Relaxed structures: Fm-3m NdSb(100) on P42/mnm MgTa2O6(100)

2 cells of NdSb(100) on 1 of MgTa2O6(100), with [011] along [010]; the film is strained by +4.2% and +1.6% in the plane and −0.5% along its normal. The learned potential PET-MAD placed the film on the substrate, for up to three pairs of terminations. DFT then relaxed up to 6 Å on each side of the interface, with the rest of the substrate held and the rest of the film rigid, and the same atoms of each slab alone.

The interface (8 Mg, 8 Nd, 48 O, 8 Sb and 16 Ta atoms), relaxed in r2SCAN+rVV10:
88
Lattice="4.7057 0 0 0 9.1756 0 0 0 44.8" pbc="T T F"
O 2.829 2.908 7.161
O 2.824 6.266 7.157
O 3.132 0 7.295
Mg 2.354 4.588 8.136
Ta 2.459 1.528 8.266
Ta 2.459 7.645 8.264
O 1.206 9.173 8.882
O 1.237 2.949 9.12
O 1.24 6.227 9.125
O 3.691 1.589 9.675
O 3.742 4.588 9.707
O 3.692 7.586 9.673
Mg 0.037 -0.001 10.552
Ta 0.013 3.071 10.583
Ta 0.014 6.106 10.584
O 0.942 1.605 11.516
O 0.9 4.588 11.472
O 0.941 7.571 11.518
O 3.244 0 12.04
O 3.284 2.977 11.991
O 3.283 6.199 11.991
Ta 2.353 1.539 12.936
Mg 2.353 4.588 12.936
Ta 2.353 7.637 12.936
O 1.456 0 13.833
O 1.403 2.984 13.886
O 1.403 6.192 13.886
O 3.756 1.604 14.339
O 3.756 7.571 14.339
O 3.809 4.588 14.393
Mg 0 0 15.289
Ta 0 3.049 15.289
Ta 0 6.127 15.289
O 0.95 1.604 16.239
O 0.897 4.588 16.186
O 0.95 7.571 16.239
O 3.25 0 16.745
O 3.303 2.984 16.692
O 3.303 6.192 16.692
Ta 2.353 1.539 17.642
Mg 2.353 4.588 17.642
Ta 2.353 7.637 17.642
O 1.456 0 18.539
O 1.403 2.984 18.592
O 1.403 6.192 18.592
O 3.756 1.604 19.045
O 3.756 7.571 19.045
O 3.809 4.588 19.098
Mg 0 0 19.995
Ta 0 3.049 19.995
Ta 0 6.127 19.995
O 0.915 4.592 20.859
O 0.993 7.606 20.878
O 0.955 1.641 20.958
O 3.377 6.225 21.445
O 3.291 0.082 21.494
O 3.305 2.973 21.459
Ta 2.395 7.785 22.243
Mg 2.382 4.598 22.326
Ta 2.261 1.672 22.508
O 1.357 6.177 23.053
O 1.382 9.173 23.215
O 1.258 3.029 23.337
O 3.592 7.587 23.811
O 3.567 1.668 23.988
O 3.615 4.547 23.961
Ta 0.066 6.097 24.349
Mg 4.677 9.098 24.789
Ta 4.639 3.052 24.998
O 0.921 4.694 25.476
O 0.838 1.551 25.647
O 0.738 7.285 25.614
Sb 3.486 3.548 27.629
Nd 1.16 5.982 27.585
Sb 3.453 8.265 27.812
Nd 1.145 1.238 27.932
Nd 3.55 3.624 30.931
Sb 1.185 5.891 30.902
Sb 1.175 1.349 31.043
Nd 3.532 8.176 30.958
Nd 1.185 1.331 34.143
Sb 3.529 3.623 34.113
Nd 1.185 5.919 34.143
Sb 3.529 8.211 34.113
Nd 3.534 3.631 37.27
Nd 3.534 8.218 37.27
Sb 1.176 1.333 37.428
Sb 1.176 5.921 37.428

The strained slab of Fm-3m NdSb(100) alone (8 Nd and 8 Sb atoms), relaxed in r2SCAN+rVV10:
16
Lattice="4.7057 0 0 0 9.1756 0 0 0 23.04" pbc="T T F"
Sb 3.583 3.624 6.741
Sb 3.583 8.211 6.741
Nd 1.231 1.33 6.915
Nd 1.231 5.918 6.915
Nd 3.585 3.619 9.948
Nd 3.585 8.206 9.948
Sb 1.232 1.325 9.998
Sb 1.232 5.912 9.998
Sb 3.582 3.611 13.131
Sb 3.582 8.199 13.131
Nd 1.238 1.319 13.161
Nd 1.238 5.907 13.161
Nd 3.586 3.619 16.288
Nd 3.586 8.206 16.288
Sb 1.229 1.321 16.446
Sb 1.229 5.909 16.446
